Relaxed point defects in GeSeS (P21/c)

Each is one defect in a periodic cell, named by the atoms that it adds and removes. Nearby atoms may have rearranged, and its site needn't be the most stable one. Unless it was free, the lattice is the bulk crystal's, which may come from another functional.

Te in place of one Ge atom (Ge15S16Se16Te), relaxed in HSE06:
48
Lattice="5.0527 -8.4345 6.0115 5.0527 8.4345 6.0115 -2.3062 0 11.754" pbc="T T T"
S 1.516 1.378 3.257
Ge 4.381 -1.149 5.285
Se 3.464 0.933 5.944
S 3.461 5.371 5.902
Se 0.456 -0.796 6.018
S 3.525 -3.039 6.08
Te 5.053 -7.229 7.189
Ge 3.874 5.417 8.086
Ge 3.985 -3.066 8.259
Se 2.89 3.388 8.804
Se 3.222 -5.211 8.944
S -0.289 1.177 8.946
S 5.99 1.171 8.922
S 2.887 -1.28 8.98
Se 6.039 5.086 8.96
Se 6.17 -3.211 9.128
Ge 5.064 3.046 9.662
Ge 5.416 -5.32 9.934
Ge 3.381 7.355 11.062
Ge 3.186 -1.21 11.181
Se 8.206 0.847 11.325
S 2.508 5.431 11.726
Se 2.289 0.875 11.848
S 2.221 -3.054 11.94
S 5.407 3.026 11.856
Se 5.389 -0.949 11.951
Se -1.033 -0.825 12.041
S 5.433 -5.246 12.15
Ge 4.506 1.141 12.61
Ge 4.531 -7.191 12.743
Ge 2.887 5.369 13.92
Ge 2.575 -3.06 14.136
Se 1.874 3.351 14.588
Se 1.602 -5.123 14.774
S 8.114 -1.066 14.849
S 4.928 1.146 14.792
Se 5.038 5.056 14.836
S 1.655 -1.181 14.86
Se 4.717 -3.361 15.093
Ge 4.021 3.031 15.517
Ge 3.738 -5.437 15.706
S 4.3 3.061 17.721
Se 4.29 -0.86 17.791
Se 7.451 0.956 17.77
S 4.029 -5.451 17.918
Ge 3.359 1.201 18.486
S 6.986 -1.213 20.648
Ge 7.044 -1.163 22.855

V in place of one Ge atom (Ge15S16Se16V, charge +1), relaxed in r2SCAN+rVV10:
48
Lattice="5.0527 -8.4345 6.0115 5.0527 8.4345 6.0115 -2.3062 0 11.754" pbc="T T T"
S 0.973 1.17 2.869
Se 0.417 -0.88 5.819
S 3.479 -3.065 5.955
Se 3.493 0.906 5.951
S 3.533 5.425 6.018
V 5.648 -7.387 6.751
Ge 5.702 1.163 6.794
Ge 3.824 -3.045 8.152
Ge 3.838 5.405 8.239
S -0.091 1.149 8.798
Se 2.864 -5.094 8.901
Se 6.056 -3.355 8.934
S 2.935 -1.153 8.917
Se 2.927 3.311 8.872
S 6.071 1.159 8.998
Se 6.034 5.146 9.089
Ge 5.072 -5.355 9.707
Ge 5.126 3.034 9.734
Ge 3.269 -1.186 11.124
Ge 3.217 7.294 11.121
Se -0.67 -0.877 11.797
Se 2.358 0.904 11.81
S 5.502 -5.374 11.884
S 2.291 -3.056 11.863
S 5.479 3.031 11.938
S 2.311 5.41 11.892
Se 5.454 -0.955 12.013
Se 8.535 0.97 11.989
Ge 4.568 -7.262 12.615
Ge 4.547 1.147 12.682
Ge 2.663 -3.05 14.064
Ge 2.706 5.409 14.083
Se 1.744 -5.157 14.738
S 1.739 -1.164 14.794
Se 1.759 3.349 14.783
Se 4.872 -3.34 14.899
S 7.868 -1.178 14.939
S 4.887 1.162 14.887
Se 4.907 5.128 14.912
Ge 3.956 -5.434 15.524
Ge 3.967 3.054 15.621
Ge 2.104 -1.168 16.996
Ge 2.114 7.296 17.007
S 4.262 -5.561 17.775
Se 4.307 -0.918 17.843
S 4.315 3.059 17.823
Se 7.387 0.938 17.861
S 6.841 -1.103 20.83

V in place of one Ge atom (Ge15S16Se16V, charge -1, atomic moments summing to 1.8 μB), loosely relaxed in r2SCAN+rVV10:
48
Lattice="5.0527 -8.4345 6.0115 5.0527 8.4345 6.0115 -2.3062 0 11.754" pbc="T T T"
S 1.045 1.17 3.013
Ge 4.387 -1.169 5.242
Se 3.489 0.921 5.943
S 3.477 -3.053 6.004
Se 0.402 -0.899 5.97
S 3.429 5.387 5.966
V 5.672 -7.255 6.798
Ge 3.832 5.377 8.143
Ge 3.836 -3.052 8.214
Se 2.918 -5.122 8.904
S 2.87 -1.164 8.915
S -0.183 1.184 8.893
S 6.088 1.157 8.95
Se 2.921 3.299 8.871
Se 6.043 5.106 8.974
Se 6.021 -3.306 9.082
Ge 5.134 3.034 9.691
Ge 5.138 -5.43 9.759
Ge 3.215 -1.164 11.118
Ge 3.266 7.266 11.111
Se 2.332 0.921 11.84
S 2.343 5.378 11.84
S 2.279 -3.043 11.854
Se -0.774 -1.014 11.932
Se 5.445 -0.925 11.889
Se 8.499 0.894 11.874
S 5.487 3.042 11.892
S 5.409 -5.35 11.984
Ge 4.562 1.151 12.621
Ge 4.532 -7.257 12.705
Ge 2.668 -3.035 14.049
Ge 2.723 5.385 14.042
Se 1.784 3.306 14.724
Se 1.771 -5.104 14.771
S 1.703 -1.165 14.801
S 4.921 1.129 14.825
Se 4.939 5.073 14.848
Se 4.878 -3.264 14.86
S 7.966 -1.17 14.921
Ge 3.987 3.02 15.552
Ge 3.979 -5.334 15.653
Ge 2.137 7.284 17.027
S 4.318 -5.332 17.82
Se 4.299 -0.915 17.803
Se 7.388 0.9 17.837
S 4.328 3.048 17.758
Ge 3.399 1.168 18.509
S 6.86 -1.178 20.809

V in place of one Ge atom (Ge15S16Se16V, atomic moments summing to 1 μB), relaxed in r2SCAN+rVV10:
48
Lattice="5.0527 -8.4345 6.0115 5.0527 8.4345 6.0115 -2.3062 0 11.754" pbc="T T T"
S 0.919 1.118 2.996
Ge 4.4 -1.169 5.237
Se 0.399 -0.915 5.939
Se 3.492 0.911 5.945
S 3.496 -3.063 5.985
S 3.521 5.379 5.99
V 5.651 -7.256 6.813
Ge 3.844 -3.04 8.189
Ge 3.835 5.383 8.193
S -0.14 1.175 8.84
Se 2.906 -5.099 8.904
S 2.9 -1.155 8.912
Se 2.925 3.294 8.866
Se 6.052 -3.321 9.025
S 6.083 1.154 8.966
Se 6.038 5.126 9.04
Ge 5.116 -5.386 9.74
Ge 5.131 3.028 9.705
Ge 3.238 -1.17 11.117
Ge 3.243 7.266 11.12
Se 2.349 0.916 11.83
S 5.456 -5.36 11.944
S 2.277 -3.043 11.851
Se 5.451 -0.94 11.934
Se -0.72 -0.831 11.851
S 5.486 3.036 11.905
S 2.325 5.38 11.863
Se 8.531 0.905 11.959
Ge 4.564 1.148 12.644
Ge 4.549 -7.265 12.656
Ge 2.654 -3.037 14.048
Ge 2.71 5.387 14.06
Se 1.749 -5.126 14.744
S 1.706 -1.163 14.795
S 4.917 1.141 14.847
Se 1.776 3.311 14.75
Se 4.862 -3.29 14.874
S 7.913 -1.184 14.933
Se 4.919 5.099 14.876
Ge 3.959 -5.376 15.575
Ge 3.985 3.029 15.579
Ge 2.133 7.281 17.015
S 4.286 -5.424 17.783
Se 4.308 -0.917 17.808
Se 7.39 0.911 17.84
S 4.332 3.045 17.783
Ge 3.402 1.161 18.52
S 6.845 -1.156 20.814

V in place of one Ge atom (Ge15S16Se16V, charge +1), loosely relaxed in HSE06:
48
Lattice="5.0527 -8.4345 6.0115 5.0527 8.4345 6.0115 -2.3062 0 11.754" pbc="T T T"
S 0.958 1.173 2.839
Ge 4.418 -1.169 5.259
Ge 4.426 7.289 5.269
Se 0.417 -0.866 5.816
S 3.486 -3.049 5.982
Se 3.493 0.891 5.955
S 3.537 5.44 6.051
V 5.649 -7.394 6.74
Ge 5.691 1.167 6.777
Ge 3.832 -3.039 8.169
Ge 3.841 5.403 8.262
S -0.102 1.17 8.773
Se 2.873 -5.084 8.894
Se 6.051 -3.37 8.932
S 2.936 -1.168 8.945
Se 2.924 3.319 8.876
S 6.061 1.176 8.971
Se 6.03 5.131 9.09
Ge 5.065 -5.361 9.689
Ge 5.114 3.032 9.719
Ge 3.277 -1.185 11.141
Ge 3.23 7.287 11.138
Se -0.675 -0.848 11.784
Se 2.357 0.889 11.816
S 5.502 -5.395 11.855
S 2.306 -3.041 11.888
S 5.473 3.02 11.912
S 2.318 5.423 11.918
Se 5.453 -0.932 12.011
Se 8.559 0.96 12.001
Ge 4.56 -7.263 12.597
Ge 4.538 1.155 12.665
Ge 2.676 -3.049 14.079
Ge 2.712 5.412 14.099
Se 1.746 -5.141 14.734
S 1.748 -1.182 14.82
Se 1.759 3.364 14.784
Se 4.874 -3.352 14.897
S 4.883 1.178 14.859
Se 4.899 5.117 14.92
S 7.88 -1.189 14.965
Ge 3.945 -5.432 15.506
Ge 3.957 3.051 15.601
S 4.247 -5.59 17.749
Se 4.305 -0.9 17.841
S 4.305 3.046 17.793
Se 7.391 0.922 17.858
S 6.85 -1.114 20.856

V in place of one Ge atom (Ge15S16Se16V, charge -1, atomic moments summing to 1.8 μB), relaxed in HSE06:
48
Lattice="5.0527 -8.4345 6.0115 5.0527 8.4345 6.0115 -2.3062 0 11.754" pbc="T T T"
S 1.045 1.193 3.022
Ge 4.397 -1.174 5.256
Se 3.491 0.902 5.944
S 3.49 -3.04 6.031
Se 0.398 -0.881 5.986
S 3.438 5.396 5.994
V 5.658 -7.25 6.793
Ge 3.851 -3.057 8.23
Ge 3.838 5.379 8.162
Se 2.934 -5.121 8.902
S 2.876 -1.19 8.939
S -0.186 1.205 8.858
S 6.074 1.179 8.929
Se 2.921 3.31 8.868
Se 6.042 5.093 8.969
Se 6.028 -3.311 9.09
Ge 5.139 -5.423 9.748
Ge 5.121 3.039 9.679
Ge 3.224 -1.168 11.133
Ge 3.277 7.263 11.131
Se 2.329 0.902 11.845
S 2.292 -3.032 11.879
Se -0.787 -1.004 11.919
Se 5.441 -0.911 11.887
Se 8.5 0.867 11.856
S 5.471 3.032 11.871
S 2.361 5.388 11.869
S 5.395 -5.345 11.963
Ge 4.549 1.154 12.606
Ge 4.522 -7.243 12.681
Ge 2.677 -3.035 14.065
Ge 2.729 5.384 14.062
Se 1.788 3.313 14.721
Se 1.771 -5.091 14.773
Se 4.88 -3.276 14.848
S 1.712 -1.181 14.823
S 4.912 1.148 14.8
Se 4.939 5.055 14.833
S 7.975 -1.184 14.951
Ge 3.979 3.021 15.538
Ge 3.972 -5.331 15.63
Ge 2.138 7.274 17.038
S 4.318 3.031 17.734
S 4.315 -5.333 17.78
Se 4.298 -0.895 17.797
Se 7.388 0.881 17.842
Ge 3.388 1.17 18.498
S 6.855 -1.201 20.83

F in place of one S atom (FGe16S15Se16, charge +1), loosely relaxed in r2SCAN+rVV10:
48
Lattice="5.0527 -8.4345 6.0115 5.0527 8.4345 6.0115 -2.3062 0 11.754" pbc="T T T"
Ge 4.4 7.247 5.317
Se 0.429 -0.97 5.822
S 3.456 -3.067 5.937
Se 3.529 0.88 5.941
S 3.495 5.359 6.018
Ge -0.459 1.068 6.611
Ge 5.714 1.132 6.834
Ge 3.766 -3.002 8.128
Ge 3.836 5.368 8.228
F 5.651 -6.747 8.555
S -0.039 1.151 8.804
Se 2.813 -5.084 8.891
S 2.894 -1.118 8.908
Se 2.913 3.293 8.909
Se 6.001 -3.307 8.952
S 6.06 1.137 9.038
Se 6.039 5.096 9.063
Ge 4.983 -5.25 9.719
Ge 5.115 3.021 9.764
Ge 3.256 -1.158 11.118
Ge 3.23 7.237 11.117
S 5.689 -5.592 11.751
S 2.343 -3.06 11.836
Se 2.339 0.911 11.84
Se 8.478 0.931 11.935
S 2.31 5.369 11.909
Se 5.449 -0.916 11.989
S 5.452 3.051 11.969
Se -0.794 -0.833 12.056
Ge 4.533 1.162 12.707
Ge 2.724 -3.055 14.033
Ge 2.707 5.38 14.104
Se 1.812 -5.145 14.721
Se 4.952 -3.342 14.815
S 1.804 -1.174 14.785
Se 1.765 3.311 14.804
S 7.929 -1.175 14.932
S 4.898 1.147 14.909
Se 4.899 5.11 14.982
Ge 4.029 -5.405 15.512
Ge 3.965 3.024 15.661
Ge 2.14 -1.19 16.986
S 4.348 -5.342 17.752
Se 4.323 -0.954 17.887
Se 7.42 0.902 17.866
S 4.34 3.017 17.856
Ge 3.306 -7.161 18.393
S 6.876 -1.143 20.874

F in place of one S atom (FGe16S15Se16, charge -1), loosely relaxed in r2SCAN+rVV10:
48
Lattice="5.0527 -8.4345 6.0115 5.0527 8.4345 6.0115 -2.3062 0 11.754" pbc="T T T"
F 1.708 1.507 3.537
Ge 4.414 -1.21 5.257
Se 0.411 -0.92 5.852
Se 3.529 0.91 5.907
S 3.462 -3.072 6.003
S 3.491 5.45 5.988
Ge 5.384 -6.972 7.063
Ge 3.891 -3.2 8.213
Ge 3.837 5.405 8.179
S -0.121 1.123 8.796
Se 2.907 3.318 8.846
Se 2.864 -5.18 8.9
Se 6.121 -3.555 8.933
S 3.025 -1.243 8.891
S 6.064 1.152 8.976
Se 6.041 5.108 9.013
Ge 5.313 -5.791 9.394
Ge 5.108 3.033 9.697
Ge 3.242 -1.199 11.104
Ge 3.226 7.222 11.155
Ge 9.457 -1.04 11.369
S 5.337 -5.451 11.685
S 2.229 -3.035 11.837
Se 2.33 0.893 11.792
Se 8.37 0.991 11.905
S 5.434 3.048 11.9
S 2.313 5.348 11.929
Se 5.443 -0.948 11.961
Se -0.917 -0.662 12.215
Ge 4.546 -7.281 12.601
Ge 4.532 1.147 12.632
Ge 2.664 -3.08 14.023
Ge 2.725 5.408 14.131
Se 1.755 -5.158 14.709
Se 4.892 -3.392 14.764
S 1.753 -1.2 14.805
S 4.901 1.126 14.833
Se 1.803 3.329 14.808
Se 4.953 5.101 14.892
S 7.942 -1.159 14.96
Ge 3.963 -5.449 15.559
Ge 4.022 3.03 15.589
S 4.251 -5.328 17.736
Se 4.317 -0.949 17.845
S 4.376 3.016 17.792
Se 7.345 0.831 17.894
Ge 3.41 1.14 18.523
S 6.897 -1.121 20.887

F in place of one S atom (FGe16S15Se16, charge -3), loosely relaxed in r2SCAN+rVV10:
48
Lattice="5.0527 -8.4345 6.0115 5.0527 8.4345 6.0115 -2.3062 0 11.754" pbc="T T T"
F 1.878 1.772 3.545
Se 0.464 -0.768 5.848
Se 3.549 0.948 5.897
S 3.512 -3.017 5.999
S 3.386 5.421 5.952
Ge 5.345 -7.274 7.219
Ge 3.784 5.419 8.125
Ge 3.774 -3.241 8.267
Se 2.449 -5.039 8.691
Se 2.862 3.325 8.819
S 2.932 -1.201 8.879
S 6.085 1.218 8.878
S -0.269 1.083 8.986
Se 6.002 5.122 8.951
Se 5.912 -3.519 9.151
Ge 5.07 3.05 9.648
Ge 5.24 -5.92 9.835
Ge 3.196 -1.201 11.067
Ge 3.29 7.381 11.115
Ge 9.402 -1.087 11.239
Se 2.291 0.887 11.799
Se 8.355 0.924 11.765
S 5.442 3.043 11.836
S 2.35 5.488 11.805
S 2.329 -3.098 11.862
Se -0.892 -0.938 11.899
Se 5.422 -0.931 11.863
S 5.616 -5.34 12.166
Ge 4.527 1.146 12.565
Ge 4.621 -7.154 12.782
Ge 2.707 5.486 14.036
Ge 2.689 -3.057 14.07
Se 1.8 3.378 14.668
Se 4.998 5.121 14.662
Se 1.75 -5.12 14.76
S 1.74 -1.167 14.79
S 4.875 1.15 14.765
S 7.993 -1.083 14.907
Se 4.84 -3.314 15.021
Ge 4.022 3.106 15.433
Ge 3.914 -5.429 15.768
Ge 2.132 -1.169 17.001
Se 4.38 -0.847 17.737
S 4.367 3.107 17.66
S 4.178 -5.438 17.917
Se 7.444 0.988 17.907
Ge 3.451 1.224 18.425
S 6.675 -1.157 20.794

F in place of one S atom (FGe16S15Se16, charge -2, atomic moments summing to 0.7 μB), loosely relaxed in r2SCAN+rVV10:
48
Lattice="5.0527 -8.4345 6.0115 5.0527 8.4345 6.0115 -2.3062 0 11.754" pbc="T T T"
F 1.793 1.754 3.546
Ge 4.395 -1.189 5.262
Se 0.42 -0.825 5.874
Se 3.524 0.936 5.903
S 3.42 5.433 5.946
S 3.449 -3.041 6.018
Ge 5.287 -7.114 7.186
Ge 3.818 5.416 8.122
Ge 3.799 -3.161 8.254
Se 2.896 3.332 8.826
Se 2.65 -5.066 8.867
S 2.918 -1.185 8.897
S -0.213 1.126 8.91
S 6.079 1.183 8.894
Se 6.034 5.119 8.926
Se 5.987 -3.452 9.073
Ge 5.234 -5.741 9.637
Ge 5.11 3.049 9.642
Ge 3.199 -1.18 11.097
Ge 3.258 7.297 11.117
Ge 9.423 -1.067 11.294
Se 2.318 0.911 11.828
Se 8.325 0.942 11.779
S 5.453 3.056 11.841
S 2.333 5.415 11.843
S 2.253 -3.041 11.868
Se 5.436 -0.939 11.86
S 5.404 -5.355 11.952
Se -0.934 -0.792 12.091
Ge 4.559 1.148 12.573
Ge 4.54 -7.208 12.708
Ge 2.665 -3.056 14.061
Ge 2.757 5.438 14.056
Se 1.738 -5.122 14.749
Se 1.832 3.352 14.721
Se 5.024 5.082 14.745
S 1.717 -1.18 14.812
S 4.933 1.122 14.771
Se 4.856 -3.34 14.913
S 7.992 -1.109 14.913
Ge 4.053 3.049 15.479
Ge 3.918 -5.418 15.696
S 4.386 3.055 17.695
Se 4.324 -0.909 17.774
S 4.181 -5.395 17.856
Se 7.374 0.901 17.873
Ge 3.427 1.185 18.446
S 6.839 -1.14 20.821

F in place of one S atom (FGe16S15Se16, atomic moments summing to 0.7 μB), loosely relaxed in r2SCAN+rVV10:
48
Lattice="5.0527 -8.4345 6.0115 5.0527 8.4345 6.0115 -2.3062 0 11.754" pbc="T T T"
F 1.127 1.853 3.313
Ge 4.401 -1.201 5.235
Se 0.499 -0.804 5.836
Se 3.482 0.884 5.913
S 3.437 5.318 5.949
S 3.498 -3.101 5.987
Ge 5.386 -7.29 6.877
Ge 3.838 5.365 8.144
Ge 3.883 -3.085 8.176
Se 3.118 -5.239 8.909
S 2.835 -1.265 8.918
S -0.155 1.131 8.915
Se 2.895 3.31 8.882
S 6.012 1.118 8.96
Se 6.045 5.071 8.977
Se 6.101 -3.195 9.057
Ge 5.103 3.016 9.703
Ge 5.235 -5.185 9.95
Ge 3.219 -1.213 11.121
Ge 3.335 7.305 11.069
Se 8.385 0.829 11.663
Se 2.323 0.87 11.829
S 2.456 5.389 11.795
S 2.305 -3.099 11.88
Se 5.437 -0.963 11.914
S 5.463 3.017 11.905
Se -0.861 -0.929 11.962
S 5.503 -5.295 12.129
Ge 4.545 1.118 12.627
Ge 4.58 -7.251 12.719
Ge 2.802 5.339 14.001
Ge 2.674 -3.091 14.084
Se 1.824 3.278 14.663
Se 1.754 -5.175 14.752
S 1.715 -1.208 14.796
S 4.95 1.095 14.823
S 8.028 -1.13 14.874
Se 4.982 5.042 14.894
Se 4.842 -3.337 15.019
Ge 4.007 2.976 15.554
Ge 3.923 -5.438 15.7
Ge 2.087 7.194 16.962
Se 4.298 -0.947 17.832
Se 7.446 0.922 17.839
S 4.322 3.01 17.761
S 4.216 -5.455 17.894
Ge 3.377 1.139 18.513
S 6.923 -1.221 20.754

F in place of one S atom (FGe16S15Se16, charge +1), loosely relaxed in HSE06:
48
Lattice="5.0527 -8.4345 6.0115 5.0527 8.4345 6.0115 -2.3062 0 11.754" pbc="T T T"
Ge 4.41 7.25 5.339
Se 0.435 -0.97 5.833
Se 3.521 0.869 5.943
S 3.476 -3.051 5.968
S 3.511 5.374 6.047
Ge -0.47 1.065 6.587
Ge 5.703 1.129 6.806
Ge 3.779 -3.003 8.149
Ge 3.851 5.364 8.246
F 5.646 -6.728 8.524
S -0.058 1.174 8.77
Se 2.819 -5.077 8.892
Se 6.005 -3.311 8.947
S 2.9 -1.144 8.945
Se 2.916 3.301 8.912
S 6.047 1.15 9
Se 6.043 5.102 9.072
Ge 4.981 -5.249 9.701
Ge 5.114 3.024 9.735
Ge 3.264 -1.16 11.145
Ge 3.245 7.237 11.142
S 5.673 -5.605 11.723
Se 2.329 0.894 11.848
S 2.351 -3.046 11.868
Se 8.479 0.92 11.939
S 5.439 3.037 11.932
S 2.325 5.387 11.94
Se 5.452 -0.906 11.987
Se -0.795 -0.823 12.06
Ge 4.522 1.162 12.677
Ge 2.731 -3.058 14.054
Ge 2.712 5.385 14.127
Se 1.811 -5.14 14.72
Se 4.953 -3.347 14.809
S 1.811 -1.192 14.814
Se 1.764 3.326 14.808
S 4.885 1.162 14.869
S 7.945 -1.2 14.966
Se 4.892 5.101 14.979
Ge 4.018 -5.398 15.493
Ge 3.956 3.024 15.634
Ge 2.149 -1.187 17.006
S 4.334 -5.352 17.724
S 4.319 3.002 17.82
Se 4.325 -0.95 17.885
Se 7.413 0.891 17.871
Ge 3.301 -7.16 18.375
S 6.884 -1.154 20.907

F in place of one S atom (FGe16S15Se16, atomic moments summing to 0.7 μB), loosely relaxed in HSE06:
48
Lattice="5.0527 -8.4345 6.0115 5.0527 8.4345 6.0115 -2.3062 0 11.754" pbc="T T T"
F 1.107 1.868 3.286
Ge 4.41 -1.203 5.26
Se 0.5 -0.795 5.84
Se 3.485 0.872 5.921
S 3.512 -3.091 6.018
S 3.461 5.333 5.98
Ge 5.393 -7.309 6.841
Ge 3.892 -3.087 8.199
Ge 3.846 5.367 8.167
Se 3.108 -5.224 8.914
S 2.86 -1.277 8.949
S -0.164 1.148 8.875
S 6.008 1.138 8.938
Se 2.896 3.321 8.885
Se 6.044 5.065 8.969
Se 6.092 -3.195 9.076
Ge 5.096 3.019 9.682
Ge 5.219 -5.187 9.933
Ge 3.232 -1.215 11.143
Ge 3.343 7.306 11.092
Se 8.385 0.825 11.666
Se 2.32 0.856 11.837
S 2.469 5.404 11.823
S 2.327 -3.088 11.909
Se 5.445 -0.949 11.899
S 5.444 2.994 11.875
Se -0.854 -0.932 11.956
S 5.487 -5.308 12.101
Ge 4.534 1.113 12.612
Ge 4.565 -7.25 12.692
Ge 2.805 5.342 14.02
Ge 2.684 -3.095 14.103
Se 1.833 3.284 14.664
Se 1.748 -5.165 14.765
S 1.726 -1.232 14.832
S 4.929 1.113 14.799
S 8.036 -1.146 14.908
Se 4.976 5.032 14.884
Se 4.85 -3.337 15.001
Ge 4.001 2.981 15.543
Ge 3.922 -5.43 15.657
Ge 2.094 7.198 16.98
S 4.308 2.999 17.742
S 4.194 -5.48 17.843
Se 4.303 -0.926 17.818
Se 7.436 0.909 17.844
Ge 3.37 1.142 18.5
S 6.926 -1.235 20.781

F in place of one S atom (FGe16S15Se16, charge -1), relaxed in HSE06:
48
Lattice="5.0527 -8.4345 6.0115 5.0527 8.4345 6.0115 -2.3062 0 11.754" pbc="T T T"
F 1.694 1.528 3.505
Ge 4.424 -1.212 5.286
Se 0.408 -0.917 5.857
Se 3.527 0.896 5.914
S 3.479 -3.064 6.033
S 3.51 5.468 6.014
Ge 5.371 -6.972 7.041
Ge 3.889 -3.205 8.233
Ge 3.847 5.404 8.195
S -0.145 1.157 8.749
Se 2.912 3.328 8.846
Se 2.876 -5.192 8.889
Se 6.115 -3.562 8.914
S 3.034 -1.261 8.924
S 6.05 1.17 8.953
Se 6.04 5.101 9.012
Ge 5.304 -5.784 9.357
Ge 5.1 3.035 9.683
Ge 3.253 -1.202 11.127
Ge 3.237 7.219 11.174
Ge 9.462 -1.031 11.392
S 5.316 -5.456 11.641
Se 2.333 0.879 11.797
S 2.252 -3.026 11.873
Se 8.363 0.988 11.908
S 5.422 3.039 11.877
Se 5.444 -0.934 11.962
S 2.34 5.359 11.963
Se -0.922 -0.651 12.228
Ge 4.538 -7.276 12.562
Ge 4.527 1.15 12.612
Ge 2.676 -3.085 14.05
Ge 2.735 5.411 14.156
Se 1.75 -5.157 14.709
Se 4.898 -3.397 14.763
S 1.772 -1.221 14.844
S 4.891 1.148 14.804
Se 1.805 3.342 14.807
Se 4.957 5.082 14.88
S 7.952 -1.183 14.988
Ge 3.949 -5.437 15.543
Ge 4.01 3.032 15.571
S 4.232 -5.34 17.713
Se 4.326 -0.938 17.835
S 4.356 2.994 17.765
Se 7.342 0.812 17.905
Ge 3.4 1.133 18.509
S 6.908 -1.134 20.921

F in place of one S atom (FGe16S15Se16, charge -2, atomic moments summing to 0.7 μB), loosely relaxed in HSE06:
48
Lattice="5.0527 -8.4345 6.0115 5.0527 8.4345 6.0115 -2.3062 0 11.754" pbc="T T T"
F 1.783 1.763 3.53
Ge 4.411 -1.182 5.278
Se 0.422 -0.822 5.883
Se 3.524 0.928 5.909
S 3.435 5.448 5.975
S 3.479 -3.017 6.054
Ge 5.287 -7.111 7.157
Ge 3.826 5.421 8.142
Ge 3.794 -3.182 8.283
Se 2.898 3.346 8.827
Se 2.647 -5.08 8.874
S 2.94 -1.205 8.929
S -0.235 1.146 8.873
S 6.071 1.199 8.881
Se 6.03 5.106 8.929
Se 5.982 -3.478 9.056
Ge 5.221 -5.756 9.617
Ge 5.099 3.049 9.628
Ge 3.209 -1.185 11.118
Ge 3.273 7.305 11.133
Ge 9.427 -1.065 11.311
Se 2.318 0.898 11.826
Se 8.326 0.933 11.78
S 5.44 3.04 11.816
S 5.382 -5.36 11.925
S 2.273 -3.036 11.893
Se 5.437 -0.919 11.855
S 2.363 5.432 11.871
Se -0.941 -0.783 12.093
Ge 4.545 1.151 12.557
Ge 4.536 -7.205 12.681
Ge 2.671 -3.061 14.078
Ge 2.76 5.436 14.074
Se 1.737 -5.123 14.744
S 4.911 1.152 14.746
Se 1.833 3.36 14.716
Se 5.016 5.085 14.722
S 1.738 -1.196 14.838
Se 4.855 -3.346 14.904
S 8.001 -1.122 14.939
Ge 4.044 3.065 15.466
Ge 3.909 -5.412 15.67
S 4.364 3.037 17.675
S 4.17 -5.402 17.82
Se 4.332 -0.891 17.772
Se 7.375 0.895 17.881
Ge 3.416 1.183 18.44
S 6.845 -1.162 20.847

F in place of one S atom (FGe16S15Se16, charge -3), relaxed in HSE06:
48
Lattice="5.0527 -8.4345 6.0115 5.0527 8.4345 6.0115 -2.3062 0 11.754" pbc="T T T"
F 1.87 1.789 3.545
Se 0.447 -0.793 5.909
Se 3.544 0.924 5.902
S 3.531 -3.019 6.032
S 3.367 5.445 5.974
Ge 5.322 -7.258 7.191
Ge 3.799 5.439 8.13
Ge 3.763 -3.259 8.294
Se 2.449 -5.06 8.695
S 6.082 1.249 8.844
Se 2.878 3.359 8.823
S 2.934 -1.234 8.912
Se 6.002 5.125 8.922
S -0.281 1.096 8.973
Se 5.882 -3.532 9.189
Ge 5.074 3.066 9.626
Ge 5.216 -5.927 9.809
Ge 3.229 -1.218 11.085
Ge 3.305 7.377 11.128
Ge 9.376 -1.085 11.25
Se 5.448 -0.914 11.836
Se 2.319 0.857 11.81
Se 8.326 0.913 11.764
S 5.445 3.03 11.807
S 2.338 5.513 11.821
S 2.336 -3.082 11.895
Se -0.939 -0.914 11.925
S 5.599 -5.362 12.143
Ge 4.538 1.143 12.546
Ge 4.617 -7.162 12.774
Ge 2.721 5.492 14.037
Ge 2.695 -3.064 14.09
Se 5.001 5.106 14.628
S 4.881 1.173 14.739
Se 1.808 3.408 14.683
Se 1.755 -5.118 14.759
S 1.752 -1.198 14.831
S 8.029 -1.076 14.925
Se 4.843 -3.341 15.006
Ge 4.023 3.113 15.412
Ge 3.906 -5.429 15.741
Ge 2.145 -1.182 17.032
S 4.357 3.108 17.63
Se 4.38 -0.82 17.73
S 4.163 -5.461 17.879
Se 7.466 0.983 17.887
Ge 3.436 1.239 18.401
S 6.695 -1.166 20.809
